Relaxed surfaces of Ti13S24 (P-1)

Miller indices refer to the conventional cell with roughly a = 9.0 Å, b = 9.0 Å, c = 10.3 Å, alpha = 67.6°, beta = 67.6°, gamma = 82.5°. A slab's termination, or an adsorbate's site, needn't be the most stable one. Unless it was free, the lattice is the bulk crystal's, which may come from another functional.

A (110) slab (96 S and 52 Ti atoms), relaxed in RPBE:
148
Lattice="11.9844 0 0 0.001 20.7329 0 0 0 27.1863" pbc="T T F"
Ti 0.005 0.006 7.95
S 9.934 0.006 8.939
S 1.03 1.786 8.898
S 1.058 18.977 8.936
S 7.019 1.789 9.036
S 9.952 3.536 9.031
S 0.968 5.224 9.015
S 9.94 6.959 9.046
S 1.005 8.654 8.995
S 9.981 10.39 8.992
S 1.019 12.108 8.976
S 6.987 12.109 9.033
S 9.974 13.822 8.988
S 0.991 15.58 9.02
S 4.058 0 9.09
S 4.032 3.499 9.089
S 6.96 5.252 9.052
S 4.007 6.927 9.085
S 6.974 8.65 9.087
S 4.021 10.355 9.074
S 4.023 13.876 9.079
S 6.962 15.57 9.077
S 4.036 17.308 9.09
S 9.94 17.266 9.074
S 6.997 18.986 9.085
Ti 6.139 0.054 10.442
Ti 2.87 5.234 10.445
Ti 11.92 7.012 10.441
Ti 2.928 8.637 10.442
Ti 9 8.771 10.434
Ti 0.033 10.409 10.435
Ti 3.038 12.103 10.436
Ti 0.04 13.772 10.414
Ti 8.961 15.429 10.419
Ti 0.017 0.01 10.52
Ti 3.19 1.735 10.523
Ti 8.97 1.892 10.508
Ti 6.03 3.528 10.46
Ti 11.887 3.616 10.519
Ti 8.94 5.257 10.454
Ti 6.047 10.423 10.462
Ti 9.029 12.107 10.456
Ti 6.019 13.783 10.472
Ti 2.91 15.59 10.462
Ti 11.861 17.161 10.527
Ti 8.933 18.92 10.547
Ti 3.106 19.016 10.543
Ti 5.966 6.953 10.552
Ti 5.976 17.251 10.552
S 10.996 1.772 11.843
S 1.967 3.463 11.807
S 1.966 17.306 11.849
S 2.022 0.039 11.856
S 8.039 0.038 11.868
S 5.052 1.749 11.912
S 7.999 3.5 11.92
S 10.96 5.243 11.901
S 1.957 6.942 11.876
S 10.983 8.691 11.869
S 1.983 10.393 11.857
S 8.011 10.409 11.897
S 4.997 12.111 11.891
S 11.007 12.112 11.861
S 1.981 13.829 11.855
S 8.011 13.814 11.898
S 10.963 15.512 11.887
S 10.993 19.007 11.86
S 5.003 5.218 12.024
S 7.97 6.938 12.023
S 4.981 8.659 12.027
S 4.991 15.569 12.035
S 7.98 17.274 12.039
S 5.02 19.014 12.036
Ti 5.985 6.966 13.551
Ti 5.984 17.253 13.635
S 3.989 6.945 15.147
S 6.948 5.205 15.151
S 6.977 8.65 15.152
S 6.988 15.56 15.16
S 3.999 17.281 15.163
S 6.966 19.001 15.162
S 0.972 1.714 15.344
S 6.916 1.737 15.274
S 3.929 3.449 15.318
S 9.946 3.447 15.331
S 0.976 5.212 15.327
S 10.003 6.913 15.337
S 1.005 8.707 15.3
S 3.958 10.406 15.289
S 9.987 10.39 15.331
S 0.961 12.107 15.325
S 6.972 12.108 15.295
S 3.958 13.811 15.289
S 9.986 13.827 15.33
S 0.986 15.528 15.317
S 10.012 17.277 15.31
S 1.009 18.976 15.286
S 3.97 20.719 15.267
S 10.001 0.024 15.38
Ti 8.863 5.203 16.644
Ti 3.036 5.3 16.64
Ti 5.992 6.968 16.634
Ti 6.003 17.266 16.634
Ti 2.997 1.594 16.678
Ti 8.777 1.751 16.664
Ti 5.829 3.432 16.744
Ti 11.951 3.477 16.666
Ti 0.108 7.058 16.659
Ti 9.058 8.63 16.724
Ti 5.949 10.437 16.714
Ti 2.939 12.112 16.731
Ti 8.931 12.116 16.75
Ti 5.921 13.796 16.724
Ti 9.041 15.582 16.745
Ti 0.048 17.207 16.745
Ti 3.028 18.962 16.732
Ti 9.099 18.985 16.742
Ti 0.082 20.603 16.668
Ti 5.939 20.691 16.727
Ti 3.007 8.79 16.768
Ti 11.929 10.447 16.773
Ti 11.936 13.81 16.752
Ti 2.969 15.449 16.752
S 4.949 1.697 18.15
S 7.91 3.487 18.096
S 4.971 5.233 18.101
S 7.932 6.911 18.097
S 2.028 6.953 18.112
S 5.006 8.649 18.109
S 7.946 10.343 18.107
S 7.948 13.864 18.112
S 4.995 15.569 18.1
S 2.028 17.26 18.14
S 7.962 17.292 18.102
S 5.009 18.967 18.134
S 7.937 20.72 18.097
S 2.034 3.48 18.247
S 10.977 8.639 18.166
S 1.995 10.397 18.199
S 4.981 12.111 18.153
S 10.95 12.111 18.21
S 1.988 13.829 18.194
S 10.964 15.565 18.191
S 11 18.996 18.172
S 2.017 20.683 18.155
S 10.938 1.7 18.288
S 10.911 5.242 18.25
Ti 11.962 3.48 19.236

A (110) slab with H added as an adsorbate (1 H, 96 S and 52 Ti atoms), relaxed in RPBE with the first 75 atoms held:
149
Lattice="11.9844 0 0 0.001 20.7329 0 0 0 27.1863" pbc="T T F"
Ti 0.005 0.006 6.7
S 1.03 1.786 7.648
S 9.934 0.006 7.689
S 1.005 8.654 7.745
S 9.981 10.39 7.742
S 1.019 12.108 7.726
S 9.974 13.822 7.738
S 1.058 18.977 7.686
S 4.058 0 7.84
S 7.019 1.789 7.786
S 4.032 3.499 7.839
S 9.952 3.536 7.781
S 0.968 5.224 7.765
S 6.96 5.252 7.802
S 4.007 6.927 7.835
S 9.94 6.959 7.796
S 6.974 8.65 7.837
S 4.021 10.355 7.824
S 6.987 12.109 7.783
S 4.023 13.876 7.829
S 0.991 15.58 7.77
S 6.962 15.57 7.827
S 4.036 17.308 7.84
S 9.94 17.266 7.824
S 6.997 18.986 7.835
Ti 6.139 0.054 9.192
Ti 6.03 3.528 9.21
Ti 2.87 5.234 9.195
Ti 8.94 5.257 9.204
Ti 11.92 7.012 9.191
Ti 2.928 8.637 9.192
Ti 9 8.771 9.184
Ti 0.033 10.409 9.185
Ti 6.047 10.423 9.212
Ti 3.038 12.103 9.186
Ti 9.029 12.107 9.206
Ti 0.04 13.772 9.164
Ti 6.019 13.783 9.222
Ti 8.961 15.429 9.169
Ti 2.91 15.59 9.212
Ti 0.017 0.01 9.27
Ti 3.19 1.735 9.273
Ti 8.97 1.892 9.258
Ti 11.887 3.616 9.269
Ti 5.966 6.953 9.302
Ti 11.861 17.161 9.277
Ti 5.976 17.251 9.302
Ti 8.933 18.92 9.297
Ti 3.106 19.016 9.293
S 2.022 0.039 10.606
S 8.039 0.038 10.618
S 10.996 1.772 10.593
S 1.967 3.463 10.557
S 1.957 6.942 10.626
S 10.983 8.691 10.619
S 1.983 10.393 10.607
S 8.011 10.409 10.647
S 4.997 12.111 10.641
S 11.007 12.112 10.611
S 1.981 13.829 10.605
S 8.011 13.814 10.648
S 10.963 15.512 10.637
S 1.966 17.306 10.599
S 10.993 19.007 10.61
S 5.052 1.749 10.662
S 7.999 3.5 10.67
S 10.96 5.243 10.651
S 5.003 5.218 10.774
S 7.97 6.938 10.773
S 4.981 8.659 10.777
S 4.991 15.569 10.785
S 7.98 17.274 10.789
S 5.02 19.014 10.786
Ti 5.985 6.966 12.301
Ti 5.984 17.253 12.385
S 6.947 5.209 13.9
S 3.993 6.946 13.893
S 6.985 8.654 13.897
S 6.992 15.56 13.912
S 4.001 17.277 13.915
S 6.967 18.997 13.918
S 6.915 1.724 14.027
S 3.962 10.411 14.037
S 6.976 12.112 14.045
S 3.962 13.811 14.041
S 1.008 18.963 14.04
S 3.98 20.711 14.015
S 10.002 0.021 14.136
S 0.985 1.69 14.076
S 3.928 3.445 14.076
S 9.932 3.443 14.067
S 0.986 5.232 14.053
S 10.004 6.912 14.094
S 1.004 8.72 14.05
S 9.99 10.396 14.081
S 0.967 12.109 14.079
S 9.99 13.826 14.084
S 0.991 15.526 14.07
S 10.013 17.272 14.061
Ti 11.958 3.476 15.181
Ti 3.046 1.584 15.444
Ti 8.753 1.703 15.438
Ti 8.822 5.248 15.41
Ti 3.089 5.309 15.407
Ti 5.986 6.981 15.37
Ti 0.092 7.106 15.428
Ti 6.001 17.26 15.392
Ti 0.073 20.56 15.443
Ti 5.848 3.422 15.493
Ti 9.05 8.652 15.465
Ti 3.013 8.794 15.518
Ti 5.948 10.442 15.462
Ti 11.94 10.466 15.53
Ti 2.947 12.118 15.487
Ti 8.935 12.12 15.504
Ti 5.928 13.795 15.475
Ti 11.941 13.815 15.511
Ti 2.975 15.448 15.506
Ti 9.039 15.577 15.496
Ti 0.048 17.192 15.504
Ti 3.023 18.951 15.487
Ti 9.09 18.968 15.487
Ti 5.93 20.665 15.476
S 7.917 3.481 16.834
S 2.029 6.955 16.847
S 4.951 1.698 16.911
S 1.971 3.481 16.944
S 4.976 5.23 16.859
S 10.952 5.187 16.947
S 7.932 6.91 16.859
S 10.973 8.639 16.922
S 5.014 8.654 16.859
S 7.951 10.342 16.86
S 4.988 12.11 16.907
S 7.95 13.863 16.869
S 4.999 15.566 16.855
S 2.033 17.255 16.899
S 7.965 17.29 16.857
S 5.013 18.962 16.894
S 10.995 18.992 16.932
S 2.02 20.679 16.899
S 7.939 20.714 16.866
S 10.975 1.752 16.985
S 2 10.398 16.953
S 10.952 12.111 16.97
S 1.992 13.828 16.95
S 10.965 15.562 16.951
Ti 11.962 3.477 18.077
H 11.965 3.476 19.812

A (110) slab with H added as an adsorbate (1 H, 96 S and 52 Ti atoms), relaxed in RPBE with the first 75 atoms held:
149
Lattice="11.9844 0 0 0.001 20.7329 0 0 0 27.1863" pbc="T T F"
Ti 0.005 0.006 6.7
S 1.03 1.786 7.648
S 9.934 0.006 7.689
S 1.005 8.654 7.745
S 9.981 10.39 7.742
S 1.019 12.108 7.726
S 9.974 13.822 7.738
S 1.058 18.977 7.686
S 4.058 0 7.84
S 7.019 1.789 7.786
S 4.032 3.499 7.839
S 9.952 3.536 7.781
S 0.968 5.224 7.765
S 6.96 5.252 7.802
S 4.007 6.927 7.835
S 9.94 6.959 7.796
S 6.974 8.65 7.837
S 4.021 10.355 7.824
S 6.987 12.109 7.783
S 4.023 13.876 7.829
S 0.991 15.58 7.77
S 6.962 15.57 7.827
S 4.036 17.308 7.84
S 9.94 17.266 7.824
S 6.997 18.986 7.835
Ti 6.139 0.054 9.192
Ti 6.03 3.528 9.21
Ti 2.87 5.234 9.195
Ti 8.94 5.257 9.204
Ti 11.92 7.012 9.191
Ti 2.928 8.637 9.192
Ti 9 8.771 9.184
Ti 0.033 10.409 9.185
Ti 6.047 10.423 9.212
Ti 3.038 12.103 9.186
Ti 9.029 12.107 9.206
Ti 0.04 13.772 9.164
Ti 6.019 13.783 9.222
Ti 8.961 15.429 9.169
Ti 2.91 15.59 9.212
Ti 0.017 0.01 9.27
Ti 3.19 1.735 9.273
Ti 8.97 1.892 9.258
Ti 11.887 3.616 9.269
Ti 5.966 6.953 9.302
Ti 11.861 17.161 9.277
Ti 5.976 17.251 9.302
Ti 8.933 18.92 9.297
Ti 3.106 19.016 9.293
S 2.022 0.039 10.606
S 8.039 0.038 10.618
S 10.996 1.772 10.593
S 1.967 3.463 10.557
S 1.957 6.942 10.626
S 10.983 8.691 10.619
S 1.983 10.393 10.607
S 8.011 10.409 10.647
S 4.997 12.111 10.641
S 11.007 12.112 10.611
S 1.981 13.829 10.605
S 8.011 13.814 10.648
S 10.963 15.512 10.637
S 1.966 17.306 10.599
S 10.993 19.007 10.61
S 5.052 1.749 10.662
S 7.999 3.5 10.67
S 10.96 5.243 10.651
S 5.003 5.218 10.774
S 7.97 6.938 10.773
S 4.981 8.659 10.777
S 4.991 15.569 10.785
S 7.98 17.274 10.789
S 5.02 19.014 10.786
Ti 5.985 6.966 12.301
Ti 5.984 17.253 12.385
S 6.949 5.197 13.893
S 3.988 6.937 13.895
S 6.988 8.629 13.903
S 6.986 15.563 13.917
S 3.993 17.295 13.89
S 6.967 19.013 13.896
S 6.922 1.736 14.01
S 1.009 8.675 14.045
S 10.023 10.312 14.048
S 3.962 10.391 14.025
S 3.891 13.809 13.994
S 10.037 17.342 14.013
S 1.013 18.991 14.022
S 3.973 20.73 14
S 10.014 0.043 14.111
S 0.984 1.719 14.079
S 3.938 3.447 14.054
S 9.957 3.442 14.078
S 0.99 5.201 14.067
S 10.017 6.884 14.084
S 0.958 12.083 14.067
S 6.997 12.122 14.092
S 9.937 13.811 14.138
S 0.975 15.528 14.057
Ti 5.988 17.287 15.347
Ti 3.006 1.614 15.426
Ti 8.782 1.758 15.404
Ti 11.974 3.475 15.419
Ti 8.856 5.17 15.388
Ti 3.033 5.278 15.405
Ti 0.119 7.021 15.432
Ti 5.979 6.955 15.38
Ti 5.944 10.437 15.432
Ti 5.758 13.795 15.403
Ti 9.111 15.751 15.434
Ti 0.107 20.627 15.422
Ti 5.834 3.433 15.479
Ti 9.065 8.532 15.494
Ti 3.044 8.734 15.489
Ti 0.031 10.367 15.535
Ti 9.056 11.875 15.462
Ti 2.902 12.076 15.478
Ti 11.9 13.795 15.479
Ti 2.904 15.447 15.508
Ti 0.081 17.252 15.489
Ti 3.042 18.986 15.459
Ti 9.105 19.067 15.493
Ti 5.927 20.706 15.458
S 7.948 13.864 16.723
S 4.978 15.56 16.815
S 7.973 17.312 16.83
S 4.958 1.698 16.897
S 7.912 3.477 16.852
S 4.979 5.22 16.855
S 2.042 6.937 16.875
S 7.933 6.889 16.861
S 5.015 8.647 16.859
S 10.998 8.599 16.931
S 7.96 10.3 16.859
S 4.968 12.105 16.883
S 10.961 12.068 16.948
S 1.961 13.816 16.937
S 10.968 15.587 16.919
S 2.037 17.264 16.889
S 5.012 18.968 16.871
S 11.015 19.018 16.917
S 2.032 20.688 16.904
S 7.94 20.725 16.851
S 10.947 1.693 17.034
S 2.048 3.473 16.998
S 10.918 5.226 17
S 2.011 10.374 16.96
Ti 11.97 3.467 17.987
H 7.815 14.017 18.063

A (110) slab with N added as an adsorbate (1 N, 96 S and 52 Ti atoms), relaxed in RPBE with the first 75 atoms held:
149
Lattice="11.9844 0 0 0.001 20.7329 0 0 0 27.1863" pbc="T T F"
Ti 0.005 0.006 6.7
S 1.03 1.786 7.648
S 9.934 0.006 7.689
S 1.005 8.654 7.745
S 9.981 10.39 7.742
S 1.019 12.108 7.726
S 9.974 13.822 7.738
S 1.058 18.977 7.686
S 4.058 0 7.84
S 7.019 1.789 7.786
S 4.032 3.499 7.839
S 9.952 3.536 7.781
S 0.968 5.224 7.765
S 6.96 5.252 7.802
S 4.007 6.927 7.835
S 9.94 6.959 7.796
S 6.974 8.65 7.837
S 4.021 10.355 7.824
S 6.987 12.109 7.783
S 4.023 13.876 7.829
S 0.991 15.58 7.77
S 6.962 15.57 7.827
S 4.036 17.308 7.84
S 9.94 17.266 7.824
S 6.997 18.986 7.835
Ti 6.139 0.054 9.192
Ti 6.03 3.528 9.21
Ti 2.87 5.234 9.195
Ti 8.94 5.257 9.204
Ti 11.92 7.012 9.191
Ti 2.928 8.637 9.192
Ti 9 8.771 9.184
Ti 0.033 10.409 9.185
Ti 6.047 10.423 9.212
Ti 3.038 12.103 9.186
Ti 9.029 12.107 9.206
Ti 0.04 13.772 9.164
Ti 6.019 13.783 9.222
Ti 8.961 15.429 9.169
Ti 2.91 15.59 9.212
Ti 0.017 0.01 9.27
Ti 3.19 1.735 9.273
Ti 8.97 1.892 9.258
Ti 11.887 3.616 9.269
Ti 5.966 6.953 9.302
Ti 11.861 17.161 9.277
Ti 5.976 17.251 9.302
Ti 8.933 18.92 9.297
Ti 3.106 19.016 9.293
S 2.022 0.039 10.606
S 8.039 0.038 10.618
S 10.996 1.772 10.593
S 1.967 3.463 10.557
S 1.957 6.942 10.626
S 10.983 8.691 10.619
S 1.983 10.393 10.607
S 8.011 10.409 10.647
S 4.997 12.111 10.641
S 11.007 12.112 10.611
S 1.981 13.829 10.605
S 8.011 13.814 10.648
S 10.963 15.512 10.637
S 1.966 17.306 10.599
S 10.993 19.007 10.61
S 5.052 1.749 10.662
S 7.999 3.5 10.67
S 10.96 5.243 10.651
S 5.003 5.218 10.774
S 7.97 6.938 10.773
S 4.981 8.659 10.777
S 4.991 15.569 10.785
S 7.98 17.274 10.789
S 5.02 19.014 10.786
Ti 5.985 6.966 12.301
Ti 5.984 17.253 12.385
S 6.977 5.214 13.898
S 3.999 6.924 13.901
S 6.977 8.648 13.894
S 6.984 15.565 13.904
S 4.006 17.287 13.904
S 6.976 18.998 13.9
S 3.963 0.02 14.027
S 6.963 1.737 14.031
S 3.954 3.452 14.034
S 3.959 10.399 14.028
S 6.979 12.109 14.042
S 3.96 13.812 14.035
S 9.999 0.015 14.093
S 0.974 1.734 14.063
S 9.973 3.457 14.059
S 0.985 5.194 14.054
S 10.009 6.922 14.059
S 0.997 8.678 14.056
S 9.992 10.386 14.069
S 0.965 12.105 14.064
S 9.992 13.832 14.075
S 0.995 15.541 14.065
S 10.017 17.282 14.054
S 1 19.02 14.061
Ti 11.943 3.466 15.398
Ti 3.025 5.192 15.437
Ti 8.975 5.232 15.442
Ti 5.991 6.941 15.375
Ti 0.089 6.975 15.444
Ti 5.939 10.41 15.448
Ti 5.992 17.283 15.374
Ti 5.935 0.021 15.462
Ti 2.978 1.709 15.452
Ti 8.878 1.733 15.469
Ti 5.921 3.44 15.454
Ti 9.073 8.635 15.478
Ti 2.984 8.74 15.485
Ti 11.944 10.414 15.501
Ti 2.947 12.096 15.465
Ti 8.935 12.109 15.497
Ti 5.929 13.789 15.466
Ti 11.946 13.804 15.492
Ti 2.974 15.461 15.49
Ti 9.08 15.587 15.5
Ti 0.082 17.262 15.474
Ti 9.092 18.976 15.491
Ti 2.995 19.072 15.484
Ti 0.008 20.708 15.47
S 7.94 3.497 16.84
S 5 5.222 16.835
S 7.948 6.923 16.836
S 5.006 8.639 16.837
S 7.949 10.344 16.844
S 7.95 13.865 16.848
S 5.001 15.576 16.834
S 7.962 17.289 16.837
S 5.007 18.989 16.847
S 7.943 20.707 16.839
S 4.981 1.732 16.879
S 10.948 1.713 16.943
S 2.039 3.479 16.923
S 10.949 5.235 16.917
S 2.034 6.933 16.857
S 10.976 8.645 16.909
S 2.002 10.379 16.922
S 4.981 12.101 16.884
S 10.966 12.107 16.937
S 1.999 13.829 16.921
S 10.982 15.568 16.923
S 2.04 17.28 16.867
S 10.99 18.996 16.915
S 2.011 20.729 16.91
Ti 11.976 3.48 18.434
N 11.95 3.48 20.04

A (110) slab with N added as an adsorbate (1 N, 96 S and 52 Ti atoms), relaxed in RPBE with the first 75 atoms held:
149
Lattice="11.9844 0 0 0.001 20.7329 0 0 0 27.1863" pbc="T T F"
Ti 0.005 0.006 6.7
S 1.03 1.786 7.648
S 9.934 0.006 7.689
S 1.005 8.654 7.745
S 9.981 10.39 7.742
S 1.019 12.108 7.726
S 9.974 13.822 7.738
S 1.058 18.977 7.686
S 4.058 0 7.84
S 7.019 1.789 7.786
S 4.032 3.499 7.839
S 9.952 3.536 7.781
S 0.968 5.224 7.765
S 6.96 5.252 7.802
S 4.007 6.927 7.835
S 9.94 6.959 7.796
S 6.974 8.65 7.837
S 4.021 10.355 7.824
S 6.987 12.109 7.783
S 4.023 13.876 7.829
S 0.991 15.58 7.77
S 6.962 15.57 7.827
S 4.036 17.308 7.84
S 9.94 17.266 7.824
S 6.997 18.986 7.835
Ti 6.139 0.054 9.192
Ti 6.03 3.528 9.21
Ti 2.87 5.234 9.195
Ti 8.94 5.257 9.204
Ti 11.92 7.012 9.191
Ti 2.928 8.637 9.192
Ti 9 8.771 9.184
Ti 0.033 10.409 9.185
Ti 6.047 10.423 9.212
Ti 3.038 12.103 9.186
Ti 9.029 12.107 9.206
Ti 0.04 13.772 9.164
Ti 6.019 13.783 9.222
Ti 8.961 15.429 9.169
Ti 2.91 15.59 9.212
Ti 0.017 0.01 9.27
Ti 3.19 1.735 9.273
Ti 8.97 1.892 9.258
Ti 11.887 3.616 9.269
Ti 5.966 6.953 9.302
Ti 11.861 17.161 9.277
Ti 5.976 17.251 9.302
Ti 8.933 18.92 9.297
Ti 3.106 19.016 9.293
S 2.022 0.039 10.606
S 8.039 0.038 10.618
S 10.996 1.772 10.593
S 1.967 3.463 10.557
S 1.957 6.942 10.626
S 10.983 8.691 10.619
S 1.983 10.393 10.607
S 8.011 10.409 10.647
S 4.997 12.111 10.641
S 11.007 12.112 10.611
S 1.981 13.829 10.605
S 8.011 13.814 10.648
S 10.963 15.512 10.637
S 1.966 17.306 10.599
S 10.993 19.007 10.61
S 5.052 1.749 10.662
S 7.999 3.5 10.67
S 10.96 5.243 10.651
S 5.003 5.218 10.774
S 7.97 6.938 10.773
S 4.981 8.659 10.777
S 4.991 15.569 10.785
S 7.98 17.274 10.789
S 5.02 19.014 10.786
Ti 5.985 6.966 12.301
Ti 5.984 17.253 12.385
S 6.905 5.228 13.927
S 3.964 6.972 13.895
S 6.963 8.689 13.869
S 6.994 15.554 13.892
S 3.995 17.282 13.915
S 7.011 18.96 13.871
S 6.897 1.809 14.033
S 0.985 8.732 14.028
S 3.942 10.434 14.007
S 6.966 12.133 14.018
S 3.956 13.826 14.02
S 3.878 20.728 14.046
S 9.92 3.464 14.102
S 0.967 5.21 14.142
S 9.974 6.923 14.084
S 9.974 10.412 14.052
S 0.952 12.129 14.053
S 9.987 13.839 14.059
S 0.991 15.546 14.067
S 10.034 17.282 14.057
S 1.002 18.999 14.083
S 10.039 0.05 14.155
S 1.079 1.739 14.289
S 3.898 3.427 14.314
Ti 5.859 0.035 15.356
Ti 8.759 1.718 15.43
Ti 11.865 3.483 15.446
Ti 8.794 5.252 15.379
Ti 3.044 5.415 15.445
Ti 5.985 7.027 15.366
Ti 0.082 7.098 15.393
Ti 5.932 10.465 15.429
Ti 6.031 17.261 15.373
Ti 9.041 8.685 15.452
Ti 2.986 8.848 15.5
Ti 11.917 10.478 15.504
Ti 2.928 12.14 15.461
Ti 8.926 12.143 15.479
Ti 5.923 13.796 15.461
Ti 11.935 13.825 15.491
Ti 2.974 15.443 15.498
Ti 9.051 15.592 15.47
Ti 0.053 17.21 15.513
Ti 3.057 18.912 15.497
Ti 9.102 18.994 15.49
Ti 0.103 20.612 15.489
Ti 3.097 1.564 15.756
Ti 5.724 3.284 15.806
N 5.139 1.377 16.465
S 7.905 6.946 16.84
S 4.989 8.712 16.84
S 7.935 10.368 16.835
S 7.948 13.874 16.848
S 5.008 15.567 16.835
S 7.967 17.292 16.845
S 5.043 18.961 16.835
S 7.924 20.685 16.801
S 7.893 3.48 16.89
S 4.95 5.38 16.885
S 1.982 7.03 16.877
S 10.95 8.675 16.898
S 1.973 10.431 16.938
S 4.975 12.125 16.886
S 10.938 12.129 16.947
S 1.981 13.834 16.941
S 10.956 15.564 16.941
S 2.035 17.244 16.911
S 10.993 18.982 16.943
S 10.837 5.304 16.997
S 2.02 20.619 17.041
S 10.887 1.705 17.068
S 1.864 3.63 17.135
S 4.529 2.279 17.716
Ti 11.802 3.54 18.044

A (110) slab with N added as an adsorbate (1 N, 96 S and 52 Ti atoms), relaxed in RPBE with the first 75 atoms held:
149
Lattice="11.9844 0 0 0.001 20.7329 0 0 0 27.1863" pbc="T T F"
Ti 0.005 0.006 6.7
S 1.03 1.786 7.648
S 9.934 0.006 7.689
S 1.005 8.654 7.745
S 9.981 10.39 7.742
S 1.019 12.108 7.726
S 9.974 13.822 7.738
S 1.058 18.977 7.686
S 4.058 0 7.84
S 7.019 1.789 7.786
S 4.032 3.499 7.839
S 9.952 3.536 7.781
S 0.968 5.224 7.765
S 6.96 5.252 7.802
S 4.007 6.927 7.835
S 9.94 6.959 7.796
S 6.974 8.65 7.837
S 4.021 10.355 7.824
S 6.987 12.109 7.783
S 4.023 13.876 7.829
S 0.991 15.58 7.77
S 6.962 15.57 7.827
S 4.036 17.308 7.84
S 9.94 17.266 7.824
S 6.997 18.986 7.835
Ti 6.139 0.054 9.192
Ti 6.03 3.528 9.21
Ti 2.87 5.234 9.195
Ti 8.94 5.257 9.204
Ti 11.92 7.012 9.191
Ti 2.928 8.637 9.192
Ti 9 8.771 9.184
Ti 0.033 10.409 9.185
Ti 6.047 10.423 9.212
Ti 3.038 12.103 9.186
Ti 9.029 12.107 9.206
Ti 0.04 13.772 9.164
Ti 6.019 13.783 9.222
Ti 8.961 15.429 9.169
Ti 2.91 15.59 9.212
Ti 0.017 0.01 9.27
Ti 3.19 1.735 9.273
Ti 8.97 1.892 9.258
Ti 11.887 3.616 9.269
Ti 5.966 6.953 9.302
Ti 11.861 17.161 9.277
Ti 5.976 17.251 9.302
Ti 8.933 18.92 9.297
Ti 3.106 19.016 9.293
S 2.022 0.039 10.606
S 8.039 0.038 10.618
S 10.996 1.772 10.593
S 1.967 3.463 10.557
S 1.957 6.942 10.626
S 10.983 8.691 10.619
S 1.983 10.393 10.607
S 8.011 10.409 10.647
S 4.997 12.111 10.641
S 11.007 12.112 10.611
S 1.981 13.829 10.605
S 8.011 13.814 10.648
S 10.963 15.512 10.637
S 1.966 17.306 10.599
S 10.993 19.007 10.61
S 5.052 1.749 10.662
S 7.999 3.5 10.67
S 10.96 5.243 10.651
S 5.003 5.218 10.774
S 7.97 6.938 10.773
S 4.981 8.659 10.777
S 4.991 15.569 10.785
S 7.98 17.274 10.789
S 5.02 19.014 10.786
Ti 5.985 6.966 12.301
Ti 5.984 17.253 12.385
S 7.047 5.243 13.902
S 4.032 6.942 13.912
S 7.011 8.656 13.888
S 6.977 15.544 13.896
S 4.002 17.271 13.906
S 6.97 18.986 13.924
S 4.102 3.592 13.95
S 10.036 6.952 14.05
S 3.978 10.392 14.018
S 6.995 12.099 14.023
S 3.97 13.797 14.016
S 3.97 0.012 14.072
S 7.027 1.737 14.056
S 1.031 5.208 14.108
S 1.013 8.668 14.059
S 10.017 10.388 14.057
S 0.986 12.09 14.053
S 10.007 13.806 14.061
S 0.991 15.523 14.053
S 9.982 17.222 14.053
S 0.99 18.98 14.1
S 9.901 20.707 14.057
S 10.039 3.438 14.152
S 1.039 1.639 14.684
Ti 3.364 1.921 15.294
Ti 6.104 3.57 15.446
Ti 6.035 6.984 15.396
Ti 5.95 10.413 15.435
Ti 5.939 13.765 15.435
Ti 5.941 17.216 15.371
Ti 11.695 20.443 15.408
Ti 8.841 1.713 15.542
Ti 11.91 3.717 15.493
Ti 3.126 5.311 15.476
Ti 9.035 5.307 15.465
Ti 0.06 7.033 15.505
Ti 2.998 8.734 15.487
Ti 9.062 8.667 15.468
Ti 11.972 10.409 15.503
Ti 2.97 12.074 15.464
Ti 8.961 12.084 15.483
Ti 0.005 13.762 15.5
Ti 3.001 15.451 15.458
Ti 9.072 15.488 15.486
Ti 0.042 17.158 15.491
Ti 8.921 18.822 15.475
Ti 5.968 20.717 15.487
Ti 2.905 19.136 15.65
S 5.036 8.659 16.849
S 4.998 15.542 16.848
N 2.063 20.502 16.809
S 5.043 1.781 16.884
S 7.99 3.512 16.896
S 5.083 5.267 16.876
S 7.999 6.947 16.871
S 2.063 6.966 16.894
S 10.984 8.657 16.939
S 2.018 10.38 16.931
S 7.968 10.351 16.852
S 4.995 12.094 16.882
S 10.978 12.091 16.944
S 2.017 13.814 16.912
S 7.949 13.833 16.853
S 10.971 15.522 16.937
S 2.025 17.235 16.878
S 7.933 17.219 16.873
S 10.893 18.905 16.946
S 5.003 18.972 16.861
S 7.922 20.68 16.882
S 2.171 3.558 17.006
S 10.983 5.25 16.982
S 10.893 1.626 17.094
Ti 1.191 1.477 17.234
S 2.074 20.538 18.538
